Relaxed structures from a DFT study of Al on Si's site at the threading edge (a-type) dislocation in SiC (P63mc)

They can include metastable forms and reference structures, such as a clean host or a free molecule. Learned potentials proposed many of the starting structures, and made any amorphous part.

The defect in the perfect supercell (AlC240Si239, net moment 1 μB), relaxed in r2SCAN:
480
Lattice="15.3883 -15.992 0 15.3883 15.992 0 0 0 10.0766" pbc="T T T"
Si 12.308 -10.657 -0.001
Si 18.471 -10.656 -0.001
Si 24.611 0.001 -0.001
Si 13.849 7.998 -0.001
Si 16.928 7.998 -0.001
Si 12.305 10.659 0
Si 15.388 10.665 0
Si 18.472 10.659 0
C 13.849 -13.329 1.887
C 16.928 -13.329 1.887
C 12.309 -10.661 1.887
C 15.388 -10.663 1.886
C 18.468 -10.66 1.887
C 7.694 -7.996 1.887
C 10.772 -7.996 1.887
C 13.85 -7.997 1.887
C 16.927 -7.997 1.887
C 20.005 -7.996 1.887
C 6.157 -5.331 1.887
C 9.234 -5.331 1.887
C 12.311 -5.332 1.887
C 15.388 -5.332 1.887
C 18.465 -5.331 1.887
C 21.542 -5.331 1.887
C 24.619 -5.331 1.887
C 4.619 -2.665 1.885
C 7.697 -2.666 1.886
C 10.774 -2.666 1.887
C 13.85 -2.666 1.887
C 16.926 -2.666 1.887
C 20.003 -2.666 1.887
C 23.079 -2.666 1.887
C 26.157 -2.665 1.885
C 3.08 0 1.886
C 6.161 -0.001 1.887
C 9.237 -0.001 1.887
C 12.313 0 1.887
C 15.388 0 1.887
C 18.464 0 1.887
C 21.54 0 1.887
C 24.615 -0.001 1.887
C 27.696 -0.001 1.887
C 4.619 2.665 1.887
C 7.697 2.665 1.887
C 10.774 2.665 1.887
C 13.85 2.666 1.887
C 16.927 2.666 1.887
C 20.003 2.666 1.887
C 23.08 2.665 1.887
C 26.157 2.665 1.887
C 6.157 5.331 1.887
C 9.234 5.331 1.887
C 12.311 5.331 1.887
C 15.388 5.332 1.887
C 18.465 5.331 1.887
C 21.543 5.331 1.887
C 24.62 5.331 1.887
C 7.694 7.996 1.887
C 10.771 7.996 1.887
C 13.849 7.997 1.887
C 16.927 7.997 1.887
C 20.006 7.996 1.887
C 12.308 10.66 1.888
C 15.388 10.662 1.887
C 18.468 10.661 1.887
C 13.847 13.327 1.888
C 16.928 13.328 1.887
C -0.001 -0.002 1.969
Si 15.389 -14.227 2.529
Si 13.85 -11.554 2.517
Si 16.928 -11.554 2.517
Si 9.233 -8.885 2.518
Si 12.311 -8.885 2.519
Si 15.388 -8.887 2.518
Si 18.466 -8.885 2.519
Si 21.544 -8.885 2.518
Si 7.695 -6.219 2.518
Si 10.773 -6.219 2.518
Si 13.85 -6.22 2.518
Si 16.927 -6.22 2.518
Si 20.004 -6.219 2.518
Si 23.081 -6.219 2.518
Si 6.156 -3.552 2.517
Si 9.234 -3.554 2.518
Si 12.312 -3.554 2.518
Si 15.388 -3.555 2.518
Si 18.465 -3.554 2.518
Si 21.542 -3.554 2.518
Si 24.62 -3.552 2.517
Si 1.53 -0.879 2.528
Si 4.616 -0.886 2.515
Si 7.697 -0.888 2.518
Si 10.774 -0.889 2.518
Si 13.85 -0.889 2.518
Si 16.926 -0.889 2.518
Si 20.003 -0.889 2.518
Si 23.08 -0.888 2.519
Si 26.16 -0.886 2.516
Si 29.246 -0.879 2.528
Si 3.077 1.775 2.517
Si 6.157 1.776 2.518
Si 9.235 1.777 2.518
Si 12.312 1.777 2.518
Si 15.388 1.777 2.518
Si 18.465 1.777 2.518
Si 21.542 1.777 2.518
Si 24.62 1.776 2.518
Si 27.7 1.775 2.518
Si 4.617 4.441 2.518
Si 7.695 4.442 2.518
Si 10.772 4.442 2.518
Si 13.85 4.443 2.518
Si 16.927 4.443 2.518
Si 20.004 4.443 2.518
Si 23.082 4.442 2.518
Si 26.16 4.441 2.518
Si 9.232 7.108 2.518
Si 12.31 7.109 2.518
Si 15.388 7.11 2.518
Si 18.466 7.109 2.518
Si 21.544 7.108 2.518
Si 10.77 9.774 2.519
Si 13.849 9.776 2.518
Si 16.927 9.776 2.518
Si 20.006 9.774 2.519
Si 12.311 12.442 2.516
Si 15.388 12.445 2.517
Si 18.465 12.443 2.516
C 15.389 -14.206 4.426
C 13.849 -11.548 4.411
C 16.929 -11.547 4.41
C 9.233 -8.885 4.413
C 12.31 -8.884 4.413
C 15.388 -8.885 4.412
C 18.467 -8.884 4.413
C 21.544 -8.885 4.413
C 7.695 -6.22 4.412
C 10.773 -6.22 4.412
C 13.85 -6.221 4.412
C 16.927 -6.22 4.412
C 20.004 -6.22 4.413
C 23.081 -6.22 4.412
C 6.158 -3.555 4.412
C 9.235 -3.555 4.412
C 12.312 -3.555 4.412
C 15.388 -3.555 4.412
C 18.465 -3.555 4.413
C 21.541 -3.555 4.412
C 24.618 -3.555 4.412
C 1.548 -0.892 4.425
C 4.622 -0.889 4.41
C 7.698 -0.889 4.412
C 10.774 -0.889 4.412
C 13.85 -0.89 4.412
C 16.926 -0.89 4.413
C 20.002 -0.889 4.413
C 23.078 -0.889 4.413
C 26.154 -0.89 4.41
C 29.228 -0.892 4.426
C 3.079 1.776 4.413
C 6.158 1.776 4.412
C 9.235 1.776 4.412
C 12.312 1.776 4.412
C 15.388 1.776 4.413
C 18.465 1.776 4.413
C 21.542 1.776 4.413
C 24.619 1.776 4.413
C 27.698 1.776 4.413
C 4.618 4.442 4.413
C 7.695 4.442 4.413
C 10.773 4.442 4.413
C 13.85 4.442 4.413
C 16.927 4.442 4.413
C 20.004 4.442 4.413
C 23.081 4.442 4.413
C 26.159 4.441 4.413
C 9.233 7.107 4.413
C 12.311 7.108 4.413
C 15.388 7.108 4.413
C 18.466 7.108 4.413
C 21.544 7.107 4.413
C 10.77 9.772 4.413
C 13.849 9.774 4.413
C 16.927 9.774 4.413
C 20.007 9.772 4.413
C 12.306 12.437 4.41
C 15.388 12.44 4.413
C 18.47 12.437 4.41
Si 13.85 -13.327 5.04
Si 16.927 -13.327 5.04
Si 12.31 -10.664 5.037
Si 15.389 -10.665 5.037
Si 18.466 -10.663 5.037
Si 7.694 -7.997 5.037
Si 10.772 -7.997 5.037
Si 13.85 -7.998 5.037
Si 16.927 -7.998 5.037
Si 20.005 -7.997 5.037
Si 6.156 -5.331 5.036
Si 9.234 -5.331 5.037
Si 12.311 -5.332 5.037
Si 15.388 -5.333 5.037
Si 18.465 -5.332 5.037
Si 21.543 -5.331 5.037
Si 24.62 -5.331 5.036
Si 4.618 -2.665 5.035
Si 7.696 -2.666 5.036
Si 10.773 -2.666 5.036
Si 13.85 -2.667 5.037
Si 16.927 -2.667 5.037
Si 20.003 -2.666 5.037
Si 23.081 -2.666 5.036
Si 26.158 -2.665 5.035
Si 0 -0.002 5.043
Si 3.082 -0.004 5.039
Si 6.157 -0.002 5.036
Si 9.235 -0.001 5.036
Si 12.312 -0.001 5.036
Si 15.388 -0.001 5.037
Si 18.465 -0.001 5.037
Si 21.541 -0.001 5.037
Si 24.619 -0.002 5.036
Si 27.695 -0.004 5.039
Si 4.616 2.662 5.038
Si 7.695 2.664 5.037
Si 10.773 2.665 5.036
Si 13.85 2.665 5.036
Si 16.927 2.665 5.036
Si 20.004 2.665 5.037
Si 23.082 2.664 5.037
Si 26.161 2.662 5.038
Si 6.156 5.329 5.037
Si 9.233 5.33 5.036
Si 12.311 5.331 5.036
Si 15.388 5.332 5.036
Si 18.465 5.331 5.036
Si 21.543 5.33 5.037
Si 24.621 5.329 5.037
Si 7.694 7.995 5.037
Si 10.771 7.996 5.036
Si 13.849 7.998 5.036
Si 16.927 7.998 5.036
Si 20.005 7.996 5.036
Si 12.309 10.663 5.035
Si 15.388 10.666 5.036
Si 18.467 10.663 5.035
Si 13.845 13.327 5.038
Si 16.931 13.327 5.038
C 13.847 -13.321 6.921
C 16.931 -13.321 6.921
C 12.309 -10.66 6.925
C 15.389 -10.662 6.925
C 18.468 -10.66 6.925
C 7.695 -7.996 6.925
C 10.772 -7.996 6.925
C 13.85 -7.997 6.925
C 16.927 -7.997 6.925
C 20.005 -7.996 6.925
C 6.157 -5.331 6.925
C 9.234 -5.331 6.925
C 12.311 -5.332 6.925
C 15.388 -5.332 6.925
C 18.465 -5.331 6.925
C 21.542 -5.331 6.925
C 24.619 -5.331 6.925
C 4.621 -2.666 6.924
C 7.698 -2.666 6.925
C 10.774 -2.666 6.925
C 13.85 -2.666 6.925
C 16.926 -2.666 6.925
C 20.003 -2.666 6.925
C 23.079 -2.666 6.925
C 26.156 -2.666 6.924
C 0.001 0.001 6.935
C 3.088 -0.002 6.92
C 6.162 -0.001 6.924
C 9.237 0 6.925
C 12.313 0 6.925
C 15.388 0 6.925
C 18.464 0 6.925
C 21.54 0 6.925
C 24.615 -0.001 6.924
C 27.689 -0.002 6.92
C 4.62 2.665 6.926
C 7.697 2.665 6.925
C 10.774 2.665 6.925
C 13.85 2.666 6.925
C 16.927 2.666 6.925
C 20.003 2.665 6.925
C 23.08 2.665 6.925
C 26.158 2.665 6.927
C 6.157 5.331 6.925
C 9.234 5.33 6.925
C 12.311 5.331 6.925
C 15.388 5.331 6.925
C 18.465 5.331 6.925
C 21.543 5.331 6.925
C 24.62 5.33 6.926
C 7.694 7.996 6.925
C 10.771 7.995 6.925
C 13.849 7.997 6.925
C 16.927 7.997 6.925
C 20.006 7.996 6.925
C 12.308 10.66 6.924
C 15.388 10.662 6.926
C 18.469 10.66 6.924
C 13.843 13.322 6.919
C 16.934 13.322 6.919
Si 12.309 -12.44 7.561
Si 15.389 -12.445 7.558
Si 18.468 -12.439 7.561
Si 10.771 -9.774 7.557
Si 13.849 -9.776 7.557
Si 16.928 -9.776 7.557
Si 20.006 -9.773 7.557
Si 9.233 -7.108 7.556
Si 12.311 -7.109 7.557
Si 15.388 -7.11 7.557
Si 18.466 -7.109 7.557
Si 21.544 -7.108 7.556
Si 4.618 -4.442 7.556
Si 7.695 -4.442 7.556
Si 10.773 -4.443 7.556
Si 13.85 -4.443 7.556
Si 16.927 -4.443 7.556
Si 20.004 -4.443 7.556
Si 23.081 -4.442 7.556
Si 26.159 -4.442 7.556
Si 3.079 -1.777 7.556
Si 6.158 -1.777 7.556
Si 9.235 -1.777 7.556
Si 12.312 -1.777 7.556
Si 15.388 -1.777 7.556
Si 18.465 -1.777 7.556
Si 21.541 -1.777 7.556
Si 24.619 -1.777 7.556
Si 27.698 -1.777 7.556
Si 1.554 0.89 7.567
Si 4.622 0.886 7.56
Si 7.698 0.887 7.556
Si 10.774 0.888 7.556
Si 13.85 0.888 7.556
Si 16.926 0.889 7.556
Si 20.003 0.888 7.556
Si 23.079 0.887 7.557
Si 26.155 0.885 7.56
Si 29.224 0.89 7.567
Si 6.157 3.552 7.557
Si 9.235 3.553 7.556
Si 12.312 3.554 7.556
Si 15.388 3.554 7.556
Si 18.465 3.554 7.556
Si 21.542 3.553 7.557
Si 24.62 3.552 7.557
Si 7.695 6.219 7.556
Si 10.772 6.219 7.556
Si 13.85 6.22 7.556
Si 16.927 6.22 7.556
Si 20.005 6.219 7.556
Si 23.082 6.218 7.557
Si 9.233 8.884 7.556
Si 12.31 8.884 7.556
Si 15.388 8.886 7.556
Si 18.467 8.884 7.556
Si 21.544 8.884 7.556
Si 13.847 11.549 7.559
Si 16.929 11.549 7.559
Si 15.388 14.199 7.563
C 3.081 -1.776 9.449
C 27.695 -1.776 9.449
C 1.619 0.929 9.419
C 29.157 0.929 9.42
C 15.388 14.121 9.417
C 12.3 -12.424 9.453
C 15.389 -12.441 9.45
C 18.477 -12.423 9.453
C 10.768 -9.769 9.451
C 13.849 -9.773 9.451
C 16.928 -9.772 9.451
C 20.009 -9.768 9.451
C 9.233 -7.106 9.451
C 12.311 -7.108 9.451
C 15.388 -7.107 9.451
C 18.466 -7.107 9.451
C 21.544 -7.106 9.451
C 4.62 -4.442 9.45
C 7.697 -4.442 9.45
C 10.773 -4.442 9.451
C 13.85 -4.442 9.451
C 16.927 -4.442 9.451
C 20.003 -4.442 9.451
C 23.08 -4.442 9.451
C 26.156 -4.443 9.45
C 6.16 -1.777 9.45
C 9.236 -1.777 9.451
C 12.312 -1.777 9.451
C 15.388 -1.777 9.451
C 18.464 -1.777 9.451
C 21.54 -1.777 9.451
C 24.616 -1.777 9.45
C 4.641 0.888 9.453
C 7.705 0.889 9.45
C 10.777 0.889 9.451
C 13.851 0.889 9.451
C 16.926 0.889 9.451
C 20 0.889 9.451
C 23.072 0.889 9.451
C 26.136 0.888 9.453
C 6.161 3.556 9.451
C 9.236 3.554 9.451
C 12.312 3.555 9.451
C 15.388 3.555 9.451
C 18.465 3.555 9.451
C 21.541 3.554 9.451
C 24.616 3.555 9.451
C 7.696 6.22 9.451
C 10.772 6.219 9.451
C 13.85 6.22 9.451
C 16.927 6.22 9.451
C 20.005 6.219 9.451
C 23.081 6.22 9.451
C 9.232 8.885 9.451
C 12.307 8.88 9.45
C 15.388 8.883 9.451
C 18.469 8.881 9.45
C 21.545 8.885 9.451
C 13.839 11.535 9.452
C 16.937 11.536 9.451
Al 15.389 -15.982 10.071
Si 13.841 -13.332 10.07
Si 16.938 -13.331 10.069
Si 15.389 -10.666 10.074
Si 7.695 -7.995 10.075
Si 10.771 -7.994 10.075
Si 13.85 -7.997 10.075
Si 16.927 -7.997 10.075
Si 20.006 -7.994 10.075
Si 6.157 -5.329 10.075
Si 9.234 -5.33 10.075
Si 12.312 -5.331 10.075
Si 15.388 -5.331 10.075
Si 18.465 -5.331 10.075
Si 21.543 -5.33 10.075
Si 24.619 -5.329 10.075
Si 4.617 -2.661 10.074
Si 7.696 -2.664 10.074
Si 10.774 -2.665 10.075
Si 13.85 -2.665 10.075
Si 16.926 -2.665 10.075
Si 20.003 -2.665 10.075
Si 23.08 -2.665 10.075
Si 26.16 -2.661 10.074
Si 3.084 0.015 10.068
Si 6.166 0.002 10.075
Si 9.239 0.001 10.075
Si 12.313 0.001 10.075
Si 15.388 0.001 10.075
Si 18.464 0.001 10.075
Si 21.538 0.001 10.075
Si 27.693 0.014 10.069
Si 4.62 2.666 10.074
Si 7.697 2.665 10.075
Si 10.774 2.666 10.075
Si 13.85 2.666 10.075
Si 16.927 2.666 10.075
Si 20.003 2.666 10.075
Si 23.08 2.665 10.075
Si 26.157 2.666 10.075
Si 6.157 5.332 10.075
Si 9.234 5.331 10.075
Si 12.311 5.332 10.075
Si 15.388 5.332 10.075
Si 18.466 5.332 10.075
Si 21.543 5.331 10.075
Si 24.62 5.331 10.075
Si 7.694 7.997 10.075
Si 10.77 7.995 10.075
Si 20.007 7.996 10.075
Si 13.853 13.326 10.072
Si 16.923 13.327 10.072

The defect in the perfect supercell (AlC240Si239, charge +1), relaxed in r2SCAN:
480
Lattice="15.3883 -15.992 0 15.3883 15.992 0 0 0 10.0766" pbc="T T T"
Si 16.927 -13.337 0.01
Si 0.008 0.011 0.011
Si 3.07 0.01 0.011
Si 15.388 10.667 -0.001
Si 18.466 10.667 -0.001
C 13.847 -13.328 1.885
C 16.927 -13.318 1.899
C 12.308 -10.662 1.886
C 15.386 -10.661 1.883
C 18.468 -10.66 1.883
C 7.693 -7.996 1.886
C 10.771 -7.997 1.886
C 13.848 -7.997 1.885
C 16.927 -7.997 1.885
C 20.006 -7.997 1.885
C 6.156 -5.331 1.886
C 9.234 -5.331 1.886
C 12.311 -5.332 1.885
C 15.388 -5.332 1.885
C 18.466 -5.332 1.885
C 21.543 -5.331 1.885
C 24.62 -5.331 1.886
C 4.619 -2.667 1.884
C 7.697 -2.666 1.885
C 10.774 -2.666 1.885
C 13.851 -2.666 1.885
C 16.927 -2.666 1.885
C 20.003 -2.666 1.885
C 23.08 -2.666 1.886
C 26.157 -2.666 1.885
C 3.088 -0.006 1.901
C 6.162 -0.001 1.883
C 9.238 0 1.885
C 12.314 0 1.885
C 15.389 0 1.886
C 18.465 0 1.886
C 21.54 0 1.886
C 24.616 0 1.886
C 27.692 0 1.884
C 30.766 -0.005 1.901
C 4.618 2.664 1.885
C 7.697 2.665 1.886
C 10.775 2.665 1.886
C 13.851 2.666 1.886
C 16.927 2.666 1.886
C 20.003 2.666 1.886
C 23.079 2.666 1.886
C 26.157 2.665 1.886
C 6.157 5.329 1.886
C 9.235 5.33 1.886
C 12.312 5.331 1.886
C 15.389 5.332 1.886
C 18.465 5.332 1.886
C 21.542 5.332 1.886
C 24.619 5.33 1.886
C 7.695 7.995 1.886
C 10.772 7.996 1.886
C 13.85 7.997 1.886
C 16.927 7.998 1.886
C 20.004 7.997 1.886
C 12.309 10.661 1.886
C 15.388 10.663 1.887
C 18.466 10.663 1.887
C 13.846 13.325 1.884
C 16.927 13.329 1.886
Si 15.387 -14.215 2.525
Si 13.848 -11.551 2.517
Si 16.927 -11.543 2.519
Si 9.232 -8.884 2.518
Si 12.309 -8.885 2.518
Si 15.387 -8.884 2.516
Si 18.467 -8.884 2.516
Si 21.544 -8.885 2.517
Si 7.695 -6.218 2.518
Si 10.772 -6.219 2.517
Si 13.849 -6.219 2.517
Si 16.927 -6.219 2.517
Si 20.005 -6.219 2.517
Si 23.082 -6.219 2.517
Si 6.157 -3.552 2.517
Si 9.235 -3.553 2.517
Si 12.312 -3.553 2.517
Si 15.389 -3.554 2.517
Si 18.465 -3.554 2.517
Si 21.542 -3.553 2.517
Si 24.619 -3.553 2.517
Si 1.538 -0.883 2.527
Si 4.625 -0.888 2.52
Si 7.699 -0.887 2.517
Si 10.775 -0.888 2.517
Si 13.851 -0.888 2.517
Si 16.927 -0.888 2.517
Si 20.003 -0.888 2.517
Si 23.078 -0.888 2.517
Si 26.155 -0.887 2.517
Si 29.229 -0.889 2.521
Si 3.078 1.778 2.525
Si 6.157 1.777 2.517
Si 9.236 1.777 2.517
Si 12.313 1.778 2.517
Si 15.389 1.778 2.517
Si 18.465 1.778 2.517
Si 21.541 1.778 2.517
Si 24.618 1.777 2.518
Si 27.696 1.777 2.518
Si 4.617 4.441 2.517
Si 7.696 4.442 2.518
Si 10.774 4.443 2.517
Si 13.851 4.443 2.517
Si 16.927 4.444 2.518
Si 20.003 4.444 2.518
Si 23.08 4.443 2.518
Si 26.158 4.442 2.518
Si 9.234 7.107 2.518
Si 12.311 7.109 2.518
Si 15.388 7.11 2.518
Si 18.465 7.11 2.518
Si 21.542 7.109 2.518
Si 10.771 9.773 2.518
Si 13.849 9.776 2.518
Si 16.927 9.777 2.518
Si 20.005 9.776 2.518
Si 12.308 12.44 2.518
Si 15.387 12.443 2.519
Si 18.466 12.443 2.519
C 15.386 -14.215 4.415
C 13.848 -11.55 4.411
C 16.927 -11.535 4.402
C 9.232 -8.886 4.412
C 12.309 -8.886 4.411
C 15.387 -8.882 4.41
C 18.468 -8.882 4.41
C 21.545 -8.886 4.411
C 7.695 -6.221 4.411
C 10.772 -6.221 4.411
C 13.849 -6.22 4.411
C 16.927 -6.22 4.41
C 20.005 -6.22 4.411
C 23.082 -6.221 4.411
C 6.16 -3.557 4.41
C 9.236 -3.556 4.411
C 12.313 -3.555 4.411
C 15.389 -3.556 4.411
C 18.465 -3.556 4.411
C 21.541 -3.555 4.411
C 24.617 -3.555 4.411
C 1.539 -0.887 4.417
C 4.631 -0.895 4.403
C 7.702 -0.89 4.41
C 10.777 -0.89 4.411
C 13.852 -0.89 4.411
C 16.927 -0.89 4.411
C 20.002 -0.89 4.411
C 23.077 -0.89 4.411
C 26.152 -0.89 4.41
C 29.222 -0.895 4.403
C 3.08 1.777 4.415
C 6.159 1.775 4.411
C 9.237 1.776 4.411
C 12.313 1.776 4.411
C 15.389 1.776 4.411
C 18.465 1.776 4.411
C 21.541 1.776 4.412
C 24.617 1.776 4.412
C 27.695 1.775 4.412
C 4.618 4.442 4.411
C 7.697 4.441 4.411
C 10.774 4.442 4.411
C 13.851 4.442 4.412
C 16.927 4.442 4.412
C 20.003 4.442 4.412
C 23.08 4.442 4.412
C 26.158 4.441 4.412
C 9.234 7.106 4.411
C 12.311 7.107 4.412
C 15.388 7.108 4.412
C 18.465 7.108 4.412
C 21.543 7.107 4.412
C 10.77 9.771 4.411
C 13.849 9.773 4.412
C 16.927 9.774 4.412
C 20.005 9.773 4.412
C 12.306 12.436 4.411
C 15.387 12.44 4.412
C 18.467 12.44 4.412
Si 13.85 -13.332 5.04
Si 16.927 -13.321 5.044
Si 12.309 -10.665 5.037
Si 15.387 -10.663 5.038
Si 18.467 -10.664 5.038
Si 10.77 -7.998 5.036
Si 13.847 -7.998 5.037
Si 16.927 -7.999 5.037
Si 20.007 -7.998 5.037
Si 6.156 -5.332 5.036
Si 9.233 -5.332 5.036
Si 12.31 -5.332 5.036
Si 15.388 -5.333 5.036
Si 18.466 -5.333 5.036
Si 21.544 -5.333 5.036
Si 24.621 -5.333 5.036
Si 4.62 -2.667 5.037
Si 7.697 -2.667 5.035
Si 10.774 -2.667 5.036
Si 13.85 -2.667 5.036
Si 16.927 -2.667 5.036
Si 20.004 -2.667 5.036
Si 23.08 -2.667 5.036
Si 26.157 -2.667 5.036
Si 3.09 -0.01 5.046
Si 6.161 -0.005 5.038
Si 9.238 -0.002 5.036
Si 12.314 -0.002 5.036
Si 15.389 -0.001 5.036
Si 18.465 -0.001 5.036
Si 21.54 -0.001 5.036
Si 24.616 -0.002 5.037
Si 27.693 -0.005 5.038
Si 30.764 -0.009 5.046
Si 4.616 2.659 5.04
Si 7.697 2.662 5.037
Si 10.775 2.664 5.036
Si 13.851 2.664 5.036
Si 16.927 2.665 5.036
Si 20.003 2.665 5.036
Si 23.079 2.664 5.036
Si 26.157 2.662 5.037
Si 6.157 5.327 5.037
Si 9.235 5.328 5.036
Si 12.312 5.33 5.036
Si 15.389 5.331 5.036
Si 18.465 5.331 5.036
Si 21.541 5.33 5.036
Si 24.619 5.328 5.036
Si 7.696 7.993 5.036
Si 10.773 7.994 5.036
Si 13.85 7.996 5.036
Si 16.927 7.997 5.036
Si 20.003 7.996 5.036
Si 23.081 7.994 5.036
Si 12.31 10.66 5.036
Si 15.388 10.663 5.036
Si 18.466 10.663 5.036
Si 13.846 13.325 5.038
Si 16.927 13.331 5.04
C 13.845 -13.327 6.926
C 16.927 -13.237 6.893
C 12.307 -10.661 6.925
C 15.379 -10.647 6.924
C 18.475 -10.646 6.924
C 7.694 -7.997 6.924
C 10.771 -7.997 6.924
C 13.847 -7.993 6.924
C 16.927 -7.994 6.924
C 20.008 -7.992 6.924
C 6.159 -5.334 6.924
C 9.235 -5.332 6.924
C 12.311 -5.331 6.924
C 15.388 -5.331 6.924
C 18.466 -5.331 6.924
C 21.543 -5.33 6.924
C 24.619 -5.332 6.924
C 4.627 -2.677 6.925
C 7.701 -2.667 6.923
C 10.776 -2.666 6.923
C 13.851 -2.666 6.924
C 16.927 -2.666 6.924
C 20.003 -2.666 6.924
C 23.078 -2.666 6.924
C 26.153 -2.667 6.923
C 3.154 -0.037 6.896
C 6.18 0 6.924
C 9.245 0 6.924
C 12.316 0 6.924
C 15.39 0 6.924
C 18.464 0 6.924
C 21.538 0 6.924
C 24.609 0 6.924
C 27.674 0 6.925
C 30.7 -0.036 6.896
C 4.621 2.665 6.925
C 7.7 2.666 6.924
C 10.776 2.666 6.924
C 13.851 2.666 6.924
C 16.927 2.666 6.924
C 20.002 2.666 6.924
C 23.078 2.666 6.924
C 26.154 2.666 6.925
C 6.159 5.331 6.924
C 9.236 5.331 6.924
C 12.313 5.331 6.924
C 15.389 5.332 6.924
C 18.465 5.332 6.924
C 21.541 5.331 6.924
C 24.618 5.331 6.924
C 7.695 7.996 6.924
C 10.772 7.995 6.924
C 13.85 7.997 6.924
C 16.927 7.997 6.924
C 20.004 7.997 6.924
C 12.307 10.658 6.924
C 15.388 10.663 6.924
C 18.466 10.663 6.924
C 13.838 13.315 6.925
C 16.927 13.331 6.926
Si 12.308 -12.443 7.557
Si 15.393 -12.439 7.553
Si 18.461 -12.439 7.553
Si 10.768 -9.775 7.556
Si 13.843 -9.772 7.557
Si 16.927 -9.776 7.556
Si 20.011 -9.771 7.557
Si 9.232 -7.109 7.556
Si 12.307 -7.108 7.556
Si 15.387 -7.109 7.556
Si 18.467 -7.109 7.556
Si 21.547 -7.107 7.556
Si 4.619 -4.447 7.557
Si 7.695 -4.444 7.556
Si 10.772 -4.443 7.556
Si 13.849 -4.443 7.556
Si 16.927 -4.443 7.556
Si 20.005 -4.443 7.556
Si 23.082 -4.443 7.556
Si 26.158 -4.444 7.556
Si 3.088 -1.772 7.552
Si 6.16 -1.779 7.555
Si 9.237 -1.777 7.555
Si 12.313 -1.777 7.556
Si 15.389 -1.777 7.556
Si 18.465 -1.777 7.556
Si 21.541 -1.777 7.556
Si 24.617 -1.777 7.556
Si 27.693 -1.779 7.555
Al 1.538 0.879 7.565
Si 4.623 0.871 7.55
Si 7.706 0.886 7.555
Si 10.778 0.888 7.556
Si 13.852 0.888 7.556
Si 16.927 0.888 7.556
Si 20.002 0.888 7.556
Si 23.076 0.888 7.556
Si 26.148 0.886 7.556
Si 29.23 0.871 7.551
Si 6.157 3.549 7.556
Si 9.237 3.552 7.556
Si 12.313 3.554 7.556
Si 15.389 3.554 7.556
Si 18.465 3.554 7.556
Si 21.541 3.554 7.556
Si 24.617 3.553 7.556
Si 7.697 6.217 7.556
Si 10.774 6.218 7.556
Si 13.851 6.219 7.556
Si 16.927 6.22 7.556
Si 20.003 6.219 7.556
Si 23.08 6.218 7.556
Si 9.234 8.883 7.556
Si 12.31 8.882 7.556
Si 15.389 8.885 7.556
Si 18.465 8.885 7.556
Si 21.543 8.882 7.556
Si 13.846 11.545 7.557
Si 16.927 11.554 7.556
Si 15.377 14.22 7.552
C 18.466 -12.439 9.45
C 13.846 -9.773 9.45
C 16.927 -9.774 9.449
C 20.008 -9.773 9.45
C 9.232 -7.108 9.45
C 12.309 -7.108 9.45
C 15.388 -7.109 9.45
C 18.466 -7.109 9.45
C 21.544 -7.107 9.45
C 4.618 -4.442 9.449
C 7.696 -4.442 9.449
C 10.773 -4.442 9.45
C 13.85 -4.443 9.45
C 16.927 -4.443 9.45
C 20.004 -4.442 9.45
C 23.081 -4.442 9.45
C 26.158 -4.442 9.45
C 3.08 -1.775 9.45
C 6.159 -1.777 9.449
C 9.236 -1.777 9.449
C 12.313 -1.777 9.449
C 15.389 -1.776 9.45
C 18.465 -1.776 9.45
C 21.541 -1.776 9.45
C 24.618 -1.776 9.45
C 27.695 -1.777 9.449
C 4.62 0.886 9.449
C 7.7 0.889 9.449
C 10.776 0.889 9.45
C 13.851 0.89 9.45
C 16.927 0.89 9.45
C 20.002 0.89 9.45
C 23.078 0.889 9.45
C 26.154 0.889 9.45
C 29.234 0.886 9.449
C 6.159 3.553 9.45
C 9.236 3.554 9.45
C 12.313 3.555 9.45
C 15.389 3.556 9.45
C 18.465 3.556 9.45
C 21.541 3.555 9.45
C 7.696 6.219 9.45
C 10.773 6.22 9.45
C 13.85 6.221 9.45
C 16.927 6.222 9.45
C 20.004 6.221 9.45
C 23.081 6.22 9.45
C 9.233 8.885 9.45
C 12.31 8.885 9.45
C 15.388 8.887 9.45
C 18.466 8.887 9.45
C 21.544 8.885 9.45
C 13.848 11.55 9.45
C 16.927 11.552 9.45
C 15.386 14.217 9.45
C 12.307 -12.439 9.45
C 15.388 -12.44 9.45
C 10.769 -9.773 9.45
C 1.539 0.887 9.535
C 24.618 3.554 9.45
Si 13.85 -13.328 10.072
Si 12.309 -10.662 10.075
Si 15.387 -10.664 10.072
Si 18.467 -10.664 10.072
Si 7.694 -7.995 10.075
Si 10.771 -7.996 10.074
Si 13.849 -7.996 10.074
Si 16.927 -7.997 10.073
Si 20.005 -7.996 10.074
Si 6.156 -5.328 10.075
Si 9.234 -5.329 10.074
Si 12.311 -5.33 10.074
Si 15.388 -5.331 10.073
Si 18.465 -5.331 10.073
Si 21.543 -5.33 10.074
Si 24.62 -5.329 10.074
Si 4.617 -2.66 10.074
Si 7.696 -2.663 10.074
Si 10.774 -2.664 10.074
Si 13.851 -2.664 10.074
Si 16.927 -2.665 10.074
Si 20.003 -2.664 10.074
Si 23.08 -2.664 10.074
Si 26.157 -2.663 10.074
Si 6.157 0.003 10.073
Si 9.237 0.002 10.074
Si 12.313 0.002 10.074
Si 15.389 0.001 10.074
Si 18.465 0.001 10.074
Si 21.54 0.002 10.074
Si 24.617 0.002 10.074
Si 27.697 0.004 10.073
Si 4.616 2.664 10.071
Si 7.697 2.666 10.074
Si 10.775 2.667 10.074
Si 13.851 2.667 10.074
Si 16.927 2.668 10.074
Si 20.003 2.667 10.074
Si 23.079 2.667 10.075
Si 26.157 2.666 10.075
Si 6.157 5.33 10.074
Si 9.235 5.331 10.074
Si 12.312 5.333 10.075
Si 15.389 5.333 10.075
Si 18.465 5.333 10.075
Si 21.542 5.333 10.075
Si 24.619 5.331 10.075
Si 7.694 7.996 10.074
Si 10.772 7.997 10.075
Si 13.85 7.999 10.075
Si 16.927 8 10.075
Si 20.004 7.999 10.075
Si 12.309 10.664 10.075
Si 13.849 13.332 10.074
Si 16.927 13.336 10.074
